Relaxed surfaces of HgCa3Se4Ba8O24 (Pm-3m)

Miller indices refer to the conventional cell with roughly a = 8.2 Å. A slab's termination, or an adsorbate's site, needn't be the most stable one. Unless it was free, the lattice is the bulk crystal's, which may come from another functional.

A (100) slab (16 Ba, 6 Ca, 2 Hg, 48 O and 8 Se atoms), relaxed in r2SCAN with the first 40 atoms held:
80
Lattice="8.2173 0 0 0 8.2173 0 0 0 30.4187" pbc="T T F"
Hg 0 0 12.009
O 2.293 0 12.009
Se 4.109 0 12.009
O 5.925 0 12.009
O 4.109 1.82 12.009
O 0 2.293 12.009
Se 0 4.109 12.009
O 1.82 4.109 12.009
Ca 4.109 4.109 12.009
O 6.398 4.109 12.009
O 0 5.925 12.009
O 4.109 6.398 12.009
O 4.109 0 13.828
O 0 4.109 13.828
Ba 2.048 2.048 14.057
Ba 6.169 2.048 14.057
Ba 2.048 6.169 14.057
Ba 6.169 6.169 14.057
O 0 0 14.301
O 4.109 4.109 14.298
Se 0 0 16.117
O 1.82 0 16.117
Ca 4.109 0 16.117
O 6.398 0 16.117
O 0 1.82 16.117
O 4.109 2.289 16.117
Ca 0 4.109 16.117
O 2.289 4.109 16.117
Se 4.109 4.109 16.117
O 5.928 4.109 16.117
O 4.109 5.928 16.117
O 0 6.398 16.117
O 0 0 17.933
O 4.109 4.109 17.937
Ba 2.048 2.048 18.178
Ba 6.169 2.048 18.178
Ba 2.048 6.169 18.178
Ba 6.169 6.169 18.178
O 4.109 0 18.406
O 0 4.109 18.406
Ca 4.109 0 7.75
Ca 0 4.109 7.75
O 1.757 0 7.895
O 6.46 0 7.895
O 0 1.757 7.895
O 4.109 2.351 7.938
O 2.351 4.109 7.938
O 5.866 4.109 7.938
O 4.109 5.866 7.938
O 0 6.46 7.895
Se 0 0 8.082
Se 4.109 4.109 8.133
O 0 0 9.81
O 4.109 4.109 9.848
Ba 2.045 2.045 9.912
Ba 6.173 2.045 9.912
Ba 2.045 6.173 9.912
Ba 6.173 6.173 9.912
O 4.109 0 10.131
O 0 4.109 10.131
O 2.32 0 20.236
Se 4.109 0 20.236
O 5.897 0 20.236
O 4.109 1.829 20.234
O 0 2.32 20.236
Se 0 4.109 20.236
O 1.829 4.109 20.234
Ca 4.109 4.109 20.237
O 6.389 4.109 20.234
O 0 5.897 20.236
O 4.109 6.389 20.234
Hg 0 0 20.34
O 4.109 0 22.069
Ba 2.078 2.078 22.14
Ba 6.14 2.078 22.14
O 0 4.109 22.069
Ba 2.078 6.14 22.14
Ba 6.14 6.14 22.14
O 0 0 22.496
O 4.109 4.109 22.465

A (211) slab (32 Ba, 12 Ca, 4 Hg, 96 O and 16 Se atoms), relaxed in r2SCAN with the first 92 atoms held:
160
Lattice="11.621 0 0 0 14.2328 0 0 0 32.1906" pbc="T T F"
O 0 8.165 12.546
O 5.811 8.167 12.549
Ba 2.914 1.183 12.736
Ba 8.707 1.183 12.736
Ca 2.905 4.744 12.741
Ca 8.716 4.744 12.741
Ba 2.897 8.306 12.746
Ba 8.724 8.306 12.746
Se 2.905 11.861 12.741
Se 8.716 11.861 12.741
O 0 1.321 12.932
O 5.811 1.324 12.935
O 1.621 10.812 13.482
O 4.192 10.81 13.484
O 7.429 10.81 13.484
O 10 10.812 13.482
O 1.287 3.423 13.675
O 4.524 3.423 13.675
O 7.097 3.423 13.675
O 10.334 3.423 13.675
O 2.905 12.911 14.226
O 8.716 12.911 14.226
Se 0 2.372 14.418
Se 5.811 2.372 14.418
Ba 0 5.941 14.418
Ba 5.811 5.927 14.428
Hg 0 9.489 14.418
Ca 5.811 9.489 14.418
Ba 0 13.036 14.418
Ba 5.811 13.05 14.408
O 2.905 6.066 14.609
O 8.716 6.066 14.609
O 1.287 1.321 15.161
O 4.524 1.321 15.161
O 7.097 1.321 15.161
O 10.334 1.321 15.161
O 1.621 8.165 15.354
O 4.192 8.167 15.352
O 7.429 8.167 15.352
O 10 8.165 15.354
O 0 3.423 15.904
O 5.811 3.421 15.901
Ca 2.905 0 16.095
Ca 8.716 0 16.095
Ba 2.914 3.562 16.1
Ba 8.707 3.562 16.1
Se 2.905 7.116 16.095
Se 8.716 7.116 16.095
Ba 2.897 10.671 16.09
Ba 8.724 10.671 16.09
O 0 10.812 16.29
O 5.811 10.81 16.287
O 1.618 6.066 16.838
O 4.189 6.068 16.837
O 7.432 6.068 16.837
O 10.003 6.066 16.838
O 1.287 12.911 17.03
O 4.524 12.911 17.03
O 7.097 12.911 17.03
O 10.334 12.911 17.03
O 2.905 8.167 17.581
O 8.716 8.167 17.581
Ba 0 1.183 17.782
Ba 5.811 1.197 17.773
Ca 0 4.744 17.773
Hg 5.811 4.744 17.773
Ba 0 8.306 17.763
Ba 5.811 8.292 17.773
Se 0 11.861 17.773
Se 5.811 11.861 17.773
O 2.905 1.321 17.964
O 8.716 1.321 17.964
O 1.287 10.81 18.516
O 4.524 10.81 18.516
O 7.097 10.81 18.516
O 10.334 10.81 18.516
O 1.618 3.423 18.707
O 4.189 3.421 18.709
O 7.432 3.421 18.709
O 10.003 3.423 18.707
O 0 12.909 19.255
O 5.811 12.911 19.259
Se 2.905 2.372 19.45
Se 8.716 2.372 19.45
Ba 2.914 5.927 19.445
Ba 8.707 5.927 19.445
Ca 2.905 9.489 19.45
Ca 8.716 9.489 19.45
Ba 2.897 13.05 19.455
Ba 8.724 13.05 19.455
O 0 6.066 19.641
O 5.811 6.068 19.645
O 2.767 1.288 8.048
O 1.25 3.465 8.721
O 3.894 3.469 8.704
Se 2.55 2.532 9.151
Ba 2.875 5.887 9.409
Ba 3.185 13.503 9.497
O 0.106 5.99 9.648
Ca 2.88 9.363 9.587
O 5.613 5.929 9.671
O 5 0.893 9.881
O 1.608 1.221 10.243
O 1.314 8.207 10.287
O 4.428 8.2 10.279
O 7.035 8.049 10.396
O 10.349 8.125 10.418
Ba 5.539 3.573 10.815
O 2.812 3.305 10.905
Hg 6.242 14.009 10.863
Ba 0.113 3.785 11.041
Se 5.838 6.989 11.01
Se 11.557 7.051 10.969
Ba 6.034 10.308 11.072
Ba 11.383 10.377 11.136
O 2.878 10.847 11.148
Ca 0.072 14.205 11.222
O 8.669 10.928 11.284
O 1.344 6.079 11.834
O 6.989 5.892 11.89
O 10.388 5.957 11.891
O 4.422 6.099 11.859
O 1.575 12.9 11.957
O 4.129 12.917 11.988
O 9.987 13.017 12.018
O 7.374 13.069 12.214
O 1.563 1.164 19.977
O 4.177 1.216 20.173
O 7.386 1.333 20.234
O 9.94 1.315 20.203
O 10.232 8.134 20.332
O 1.179 8.341 20.301
O 4.577 8.276 20.299
O 7.155 8.153 20.357
O 2.859 3.305 20.907
Ca 5.883 0.028 20.969
O 8.689 3.386 21.043
Ba 0.223 3.925 21.118
Ba 5.573 3.856 21.055
Ba 5.923 10.448 21.149
Se 0.028 7.244 21.18
Se 5.747 7.182 21.221
Hg 0.431 0.224 21.328
O 8.622 10.928 21.286
Ba 11.35 10.659 21.376
O 4.539 6.107 21.773
O 1.225 6.183 21.795
O 7.124 6.025 21.904
O 10.238 6.033 21.912
O 7.419 13.012 21.948
O 10.811 13.34 22.31
O 5.916 8.243 22.542
O 11.424 8.304 22.519
Ca 8.691 4.87 22.603
Ba 8.996 0.729 22.693
Ba 8.685 8.346 22.781
Se 8.36 11.701 23.04
O 7.06 10.768 23.469
O 9.704 10.764 23.486
O 8.577 12.945 24.143

A (100) slab (16 Ba, 6 Ca, 2 Hg, 48 O and 8 Se atoms), relaxed in r2SCAN with the first 40 atoms held:
80
Lattice="8.2173 0 0 0 8.2173 0 0 0 30.4148" pbc="T T F"
Se 0 0 12.009
O 1.82 0 12.009
Ca 4.109 0 12.009
O 6.398 0 12.009
O 0 1.82 12.009
O 4.109 2.289 12.009
Ca 0 4.109 12.009
O 2.289 4.109 12.009
Se 4.109 4.109 12.009
O 5.928 4.109 12.009
O 4.109 5.928 12.009
O 0 6.398 12.009
O 0 0 13.825
O 4.109 4.109 13.828
Ba 2.048 2.048 14.069
Ba 6.169 2.048 14.069
Ba 2.048 6.169 14.069
Ba 6.169 6.169 14.069
O 4.109 0 14.298
O 0 4.109 14.298
Hg 0 0 16.117
O 2.293 0 16.117
Se 4.109 0 16.117
O 5.925 0 16.117
O 4.109 1.82 16.117
O 0 2.293 16.117
Se 0 4.109 16.117
O 1.82 4.109 16.117
Ca 4.109 4.109 16.117
O 6.398 4.109 16.117
O 0 5.925 16.117
O 4.109 6.398 16.117
O 4.109 0 17.937
O 0 4.109 17.937
Ba 2.048 2.048 18.166
Ba 6.169 2.048 18.166
Ba 2.048 6.169 18.166
Ba 6.169 6.169 18.166
O 0 0 18.41
O 4.109 4.109 18.406
Hg 0 0 7.637
Ca 4.109 4.109 7.764
O 4.109 1.736 7.864
O 1.736 4.109 7.864
O 6.481 4.109 7.864
O 4.109 6.481 7.864
O 2.312 0 7.996
O 5.906 0 7.996
O 0 2.312 7.996
O 0 5.906 7.996
Se 4.109 0 8.105
Se 0 4.109 8.105
O 4.109 0 9.821
O 0 4.109 9.821
Ba 2.026 2.026 9.909
Ba 6.192 2.026 9.909
Ba 2.026 6.192 9.909
Ba 6.192 6.192 9.909
O 4.109 4.109 10.114
O 0 0 10.181
O 1.816 0 20.25
O 6.402 0 20.25
O 0 1.816 20.25
O 4.109 2.292 20.232
O 2.292 4.109 20.232
Se 4.109 4.109 20.234
O 5.925 4.109 20.232
O 4.109 5.925 20.232
O 0 6.402 20.25
Se 0 0 20.266
Ca 4.109 0 20.275
Ca 0 4.109 20.275
O 0 0 22.075
O 4.109 4.109 22.057
Ba 2.059 2.059 22.182
Ba 6.158 2.059 22.182
Ba 2.059 6.158 22.182
Ba 6.158 6.158 22.182
O 4.109 0 22.483
O 0 4.109 22.483

A (210) slab (24 Ba, 9 Ca, 3 Hg, 72 O and 12 Se atoms), relaxed in r2SCAN with the first 48 atoms held:
120
Lattice="8.2173 0 0 0 18.3745 0 0 0 26.8355" pbc="T T F"
O 4.109 2.047 11.473
O 0 11.234 11.473
Ba 2.048 6.423 11.575
Ba 6.169 6.423 11.575
Ba 2.048 15.616 11.586
Ba 6.169 15.616 11.586
O 0 1.624 11.684
O 4.109 10.815 11.682
O 4.109 4.489 12.287
O 0 13.674 12.283
Se 0 0 12.496
O 1.82 0 12.496
Ca 4.109 0 12.496
O 6.398 0 12.496
Ca 0 9.187 12.496
O 2.289 9.187 12.496
Se 4.109 9.187 12.496
O 5.928 9.187 12.496
O 0 4.7 12.71
O 4.109 13.886 12.706
O 4.109 7.56 13.31
O 0 16.75 13.308
Ba 2.048 2.759 13.407
Ba 6.169 2.759 13.407
Ba 2.048 11.952 13.418
Ba 6.169 11.952 13.418
O 0 7.14 13.52
O 4.109 16.327 13.52
O 0 0.814 14.124
O 4.109 10.001 14.124
Se 0 5.512 14.334
O 1.82 5.512 14.334
Ca 4.109 5.512 14.334
O 6.398 5.512 14.334
Hg 0 14.7 14.334
O 2.293 14.7 14.334
Se 4.109 14.7 14.334
O 5.925 14.7 14.334
O 4.109 1.024 14.544
O 0 10.211 14.544
O 0 3.885 15.148
O 4.109 13.072 15.148
Ba 2.048 17.448 15.25
Ba 6.169 17.448 15.25
Ba 2.048 8.266 15.261
Ba 6.169 8.266 15.261
O 4.109 3.465 15.357
O 0 12.649 15.359
Ba 2.179 4.586 8.043
O 0.152 8.989 7.956
O 4.026 17.994 7.965
Ba 2.185 13.436 8.087
O 0.532 2.733 8.257
O 8.11 5.918 8.46
O 3.807 11.686 8.729
O 2.238 16.415 8.743
O 1.915 7.333 8.815
Se 0.006 7.573 8.826
O 6.415 7.708 8.889
Ca 8.136 16.376 8.911
Ca 4.221 7.335 8.96
Se 4.035 16.64 8.964
O 5.868 16.65 8.954
O 4.195 2.895 9.081
O 0.117 12.057 9.062
Hg 7.376 3.589 9.402
O 4.1 14.942 9.376
Ba 6.199 10.429 9.46
Ba 5.948 0.861 9.795
Ba 1.973 1.134 9.817
O 4.117 5.369 9.846
Ba 2.059 10.15 9.8
O 0.091 14.503 9.852
O 0.089 7.936 10.513
O 3.957 17.348 10.532
O 2.319 3.736 10.606
Se 4.08 3.718 10.64
Ca 4.193 12.838 10.617
Se 0.019 12.863 10.64
O 1.868 12.901 10.708
O 6.443 12.883 10.664
O 5.96 3.807 10.829
O 8.201 17.543 10.79
O 4.096 8.38 10.854
O 8.199 6.314 15.942
O 4.12 15.525 15.996
O 2.318 1.821 16.132
O 5.97 1.801 16.114
O 1.833 11.049 16.107
O 6.362 10.964 16.138
Ca 0.06 1.805 16.206
Se 4.121 1.841 16.175
Se 0.03 10.994 16.182
Ca 4.065 11.095 16.257
O 8.085 15.865 16.277
O 4.21 6.554 16.553
O 0.01 9.406 16.913
O 4.186 0.205 16.972
Ba 6.251 4.575 17.035
Ba 6.199 13.713 17.073
Ba 1.923 4.223 17.255
Ba 2.03 13.511 17.336
O 0.066 18.177 17.59
O 4.206 2.669 17.752
O 2.088 6.983 17.841
O 3.94 8.895 17.797
O 8.164 11.847 17.757
O 1.795 16.394 17.894
Se 8.206 16.456 17.885
Ca 4.033 16.669 17.893
Se 3.762 7.266 18.01
O 7.917 2.992 18.065
O 4.425 12.231 18.091
O 6.361 16.7 18.07
Hg 0.071 7.434 18.256
O 6.355 7.749 18.256
Ba 6.261 1.225 18.735
Ba 6.232 10.349 18.766
O 8.132 15.103 18.878
O 4.177 6.43 19.32

A (311) slab (40 Ba, 15 Ca, 5 Hg, 120 O and 20 Se atoms), relaxed in r2SCAN with the first 84 atoms held:
200
Lattice="11.621 0 0 5.8105 19.2713 0 0 0 29.2855" pbc="T T F"
Ca 5.811 3.504 12.165
Hg 11.621 3.504 12.165
Ca 8.716 13.14 12.165
Ca 14.526 13.14 12.165
O 2.905 6.908 12.572
O 8.716 6.908 12.572
O 5.811 16.543 12.572
O 11.621 16.542 12.569
Ba 5.811 7.013 12.775
Ba 11.621 6.997 12.783
Ba 8.724 16.646 12.79
Ba 14.518 16.646 12.79
O 1.621 2.037 12.856
O 4.192 2.04 12.855
O 7.429 2.04 12.855
O 10 2.037 12.856
O 4.524 11.676 12.855
O 7.097 11.676 12.855
O 10.334 11.676 12.855
O 12.908 11.676 12.855
Se 2.905 0.876 13.404
Se 8.716 0.876 13.404
Se 5.811 10.512 13.404
Se 11.621 10.512 13.404
Ba 2.897 4.377 14.018
Ba 8.724 4.377 14.018
O 4.524 9.348 13.953
O 7.097 9.348 13.953
O 10.334 9.348 13.953
O 12.908 9.348 13.953
Ba 5.811 14.01 14.032
Ba 11.621 14.026 14.025
O 7.429 18.983 13.953
O 10 18.986 13.951
O 13.242 18.986 13.951
O 15.813 18.983 13.953
O 5.811 4.48 14.235
O 11.621 4.482 14.239
O 8.716 14.116 14.235
O 14.526 14.116 14.235
Ca 2.905 7.884 14.643
Ca 8.716 7.884 14.643
Ca 5.811 17.519 14.643
Hg 11.621 17.519 14.643
O 5.811 11.286 15.046
O 2.905 1.652 15.05
O 8.716 1.652 15.05
O 11.621 11.288 15.05
Ba 5.811 1.742 15.26
Ba 11.621 1.757 15.253
O 4.524 6.42 15.333
O 7.097 6.42 15.333
O 10.334 6.42 15.333
O 12.908 6.42 15.333
Ba 8.707 11.39 15.268
Ba 14.535 11.39 15.268
O 7.429 16.055 15.333
O 10 16.053 15.334
O 13.242 16.053 15.334
O 15.813 16.055 15.333
Se 5.811 5.256 15.882
Se 11.621 5.256 15.882
Se 8.716 14.891 15.882
Se 14.526 14.891 15.882
O 1.287 4.092 16.43
O 4.524 4.092 16.43
O 7.097 4.092 16.43
O 10.334 4.092 16.43
O 4.189 13.73 16.429
O 7.432 13.73 16.429
O 10.003 13.728 16.43
O 13.24 13.728 16.43
Ba 5.811 8.77 16.503
Ba 11.621 8.755 16.51
Ba 8.724 18.393 16.495
Ba 14.518 18.393 16.495
O 2.905 8.86 16.713
O 8.716 8.86 16.713
O 5.811 18.495 16.713
O 11.621 18.497 16.717
Ca 2.905 2.628 17.12
Ca 8.716 2.628 17.12
Hg 5.811 12.264 17.12
Ca 11.621 12.264 17.12
O 3.544 10.928 7.476
O 10.404 2.825 8.049
O 13.187 12.799 7.972
O 1.255 2.791 8.052
O 6.503 10.44 8.367
Se 14.061 11.5 8.476
Se 11.625 1.786 8.682
O 1.226 0.515 9.007
O 10.358 0.555 9.009
Ba 11.708 5.046 9.023
O 12.965 10.354 9.007
Hg 6.893 8.748 9.15
Ba 8.671 14.758 9.225
Ba 14.489 14.932 9.21
O 2.904 5.267 9.34
Ba 5.734 5.251 9.255
O 8.695 5.374 9.302
O 11.569 15.039 9.293
O 5.774 14.86 9.362
Ca 8.497 18.331 9.735
Ca 11.687 8.658 9.818
Ca 14.728 18.384 9.756
O 14.76 12.059 9.929
O 5.832 2.647 10.098
O 8.867 12.425 10.094
Ba 8.634 2.775 10.212
Ba 6.047 12.131 10.166
O 11.636 2.413 10.296
Ba 2.977 2.727 10.274
O 9.915 7.44 10.343
O 12.958 17.004 10.339
O 4.186 7.246 10.409
O 7.242 7.207 10.448
O 13.172 7.255 10.385
Ba 11.423 12.443 10.355
O 7.126 16.829 10.391
O 16.103 16.871 10.393
O 10.297 17.05 10.364
Se 11.592 15.847 10.831
Se 2.929 6.124 10.884
Se 8.739 6.14 10.867
Se 5.794 15.695 10.916
O 10.096 5.059 11.392
O 12.929 14.612 11.412
O 1.619 4.933 11.498
O 4.205 4.948 11.524
O 7.484 4.959 11.507
Ba 3.106 9.481 11.513
O 4.46 14.595 11.523
O 7.074 14.567 11.537
O 10.297 14.696 11.471
Ba 5.805 0.042 11.624
Ba 5.813 19.247 11.587
O 2.922 0.094 11.709
O 8.695 0.1 11.716
Ba 8.685 9.656 11.709
O 11.584 9.75 11.72
O 5.829 9.752 11.784
O 11.641 6.013 17.503
O 5.773 6.014 17.566
Ba 2.88 6.11 17.57
O 8.696 15.674 17.575
O 14.544 15.67 17.567
O 4.515 1.152 17.731
Ba 5.809 15.726 17.653
Ba 11.612 15.794 17.689
O 1.289 1.113 17.828
O 10.26 1.102 17.837
O 7.109 1.216 17.81
Ba 8.909 6.287 17.773
O 4.278 10.656 17.838
O 7.447 10.774 17.767
O 10.026 10.842 17.817
O 13.307 10.85 17.808
Se 5.79 0.031 18.393
Se 2.923 9.628 18.42
Se 8.744 9.635 18.408
Se 5.8 19.229 18.428
Ba 5.609 3.369 18.93
O 4.107 8.308 18.943
O 7.34 8.487 18.898
O 9.982 8.513 18.894
O 13.045 8.612 18.864
O 7.127 18.036 18.939
O 16.089 18.012 18.938
O 10.292 18.151 18.869
O 12.946 18.175 18.898
Ba 8.685 13.022 18.972
Ba 14.543 12.981 19.031
O 11.608 13.282 18.974
Ba 11.869 3.618 19.124
O 3.038 3.339 19.191
O 5.795 13.125 19.154
O 8.961 3.698 19.35
Ca 5.871 7.081 19.48
Ca 14.321 16.639 19.528
Ca 8.903 16.683 19.551
O 5.757 0.838 19.932
O 11.59 0.778 19.988
O 14.589 10.405 19.981
O 8.659 10.483 19.961
Ba 5.871 10.637 20.006
Ba 8.717 0.832 20.075
Ba 2.867 0.992 20.052
Hg 12.714 7.035 20.119
O 10.379 15.201 20.228
O 12.875 15.165 20.217
O 7.179 5.407 20.289
Ba 11.486 10.55 20.279
Se 11.603 13.919 20.567
Se 8.278 4.259 20.81
O 12.338 5.331 20.882
O 10.344 12.928 21.196
O 12.826 12.907 21.223
O 7.413 2.963 21.33
O 9.401 4.833 21.788

A (100) slab (32 Ba, 12 Ca, 4 Hg, 96 O and 16 Se atoms), relaxed in r2SCAN:
160
Lattice="8.2173 0 0 0 16.4346 0 0 0 32.2346" pbc="T T F"
Hg 0 16.405 7.62
O 0 13.903 7.74
O 0 10.588 7.863
Se 4.109 16.268 7.873
O 2.033 0.171 8.007
O 6.184 0.171 8.007
Ca 4.109 12.15 7.957
O 4.109 14.594 7.965
O 1.839 12.254 8.117
O 6.378 12.254 8.117
Se 0 12.248 8.162
O 4.109 9.533 8.566
O 4.109 0.241 9.542
O 4.109 8.465 9.622
O 0 4.207 9.8
Ba 1.987 10.18 9.91
Ba 6.23 10.18 9.91
O 0 12.352 9.895
Ba 1.986 14.376 9.886
Ba 6.232 14.376 9.886
Ba 1.95 2.113 9.985
Ba 6.268 2.113 9.985
O 4.109 4.124 10.15
Ba 1.954 6.072 10.053
Ba 6.264 6.072 10.053
O 0 0.039 10.219
O 0 8.121 10.203
O 4.109 12.346 10.179
O 4.109 5.97 11.93
Se 0 0.012 11.99
O 1.836 0.04 11.998
Ca 4.109 0.013 12.006
O 6.381 0.04 11.998
O 0 1.844 12.014
O 4.109 2.301 11.962
Ca 0 4.1 12.041
O 2.291 4.14 11.988
Se 4.109 4.127 11.962
O 5.927 4.14 11.988
O 0 6.362 12.046
Se 0 8.19 11.99
O 1.827 8.161 12.004
O 6.39 8.161 12.004
Ca 4.109 8.272 11.972
O 0 10.002 12.009
O 4.109 10.534 12.03
O 2.291 12.347 12.009
Se 4.109 12.346 11.989
O 5.926 12.347 12.009
O 4.109 14.184 11.96
O 0 14.631 12.008
Ca 0 12.315 12.087
O 0 0.021 13.816
O 4.109 4.141 13.788
O 0 8.206 13.825
O 4.109 12.382 13.825
Ba 2.047 2.055 14.078
Ba 6.17 2.055 14.078
Ba 2.051 6.19 14.084
Ba 6.167 6.19 14.084
Ba 2.056 10.269 14.062
Ba 6.161 10.269 14.062
Ba 2.056 14.403 14.05
Ba 6.161 14.403 14.05
O 4.109 0.019 14.289
O 0 4.116 14.317
O 4.109 8.235 14.294
O 0 12.326 14.311
Hg 0 0.005 16.117
O 2.297 0.02 16.113
Se 4.109 0.017 16.117
O 5.921 0.02 16.113
O 4.109 1.839 16.114
O 0 2.293 16.118
Se 0 4.115 16.118
O 1.822 4.115 16.122
Ca 4.109 4.127 16.119
O 6.395 4.115 16.122
O 0 5.935 16.128
O 4.109 6.417 16.119
Hg 0 8.223 16.118
O 2.297 8.237 16.122
Se 4.109 8.234 16.118
O 5.921 8.237 16.122
O 4.109 10.056 16.121
O 0 10.511 16.117
Se 0 12.332 16.117
O 1.822 12.332 16.113
Ca 4.109 12.344 16.115
O 6.395 12.332 16.113
O 0 14.152 16.107
O 4.109 14.634 16.115
O 4.109 0.018 17.94
O 0 4.109 17.923
O 4.109 8.237 17.945
O 0 12.333 17.918
Ba 2.056 2.052 18.173
Ba 6.161 2.052 18.173
Ba 2.056 6.185 18.184
Ba 6.161 6.185 18.184
Ba 2.047 10.272 18.156
Ba 6.17 10.272 18.156
Ba 2.051 14.407 18.151
Ba 6.167 14.407 18.151
O 4.109 4.165 18.409
O 0 8.238 18.419
O 4.109 12.358 18.447
O 0 16.424 18.409
Ca 0 4.098 20.148
O 0 1.784 20.226
O 4.109 2.316 20.204
O 2.291 4.13 20.226
Se 4.109 4.129 20.246
O 5.926 4.13 20.226
O 0 6.414 20.227
Se 0 8.229 20.245
Ca 4.109 8.23 20.229
O 1.836 8.257 20.236
O 6.381 8.257 20.236
O 0 10.061 20.221
Ca 0 12.317 20.194
O 2.291 12.358 20.246
O 5.927 12.358 20.246
O 0 14.58 20.188
Se 0 16.407 20.245
O 1.827 16.378 20.23
O 6.39 16.378 20.23
Ca 4.109 0.055 20.263
O 4.109 5.967 20.275
O 4.109 10.518 20.273
Se 4.109 12.344 20.273
O 4.109 14.187 20.305
O 0 8.257 22.015
O 0 16.338 22.031
O 4.109 4.128 22.055
O 4.109 12.341 22.085
Ba 1.95 10.331 22.249
Ba 6.268 10.331 22.249
Ba 1.954 14.289 22.181
Ba 6.264 14.289 22.181
Ba 1.987 1.962 22.324
Ba 6.23 1.962 22.324
O 0 4.135 22.34
Ba 1.986 6.158 22.348
Ba 6.232 6.158 22.348
O 0 12.424 22.434
O 4.109 0.248 22.613
O 4.109 8.458 22.692
O 4.109 1.316 23.668
Se 0 4.031 24.072
O 1.839 4.037 24.118
O 6.378 4.037 24.118
O 2.033 8.388 24.228
O 6.184 8.388 24.228
Ca 4.109 3.933 24.278
O 4.109 6.377 24.269
O 0 2.371 24.371
Se 4.109 8.05 24.361
O 0 5.686 24.495
Hg 0 8.188 24.615
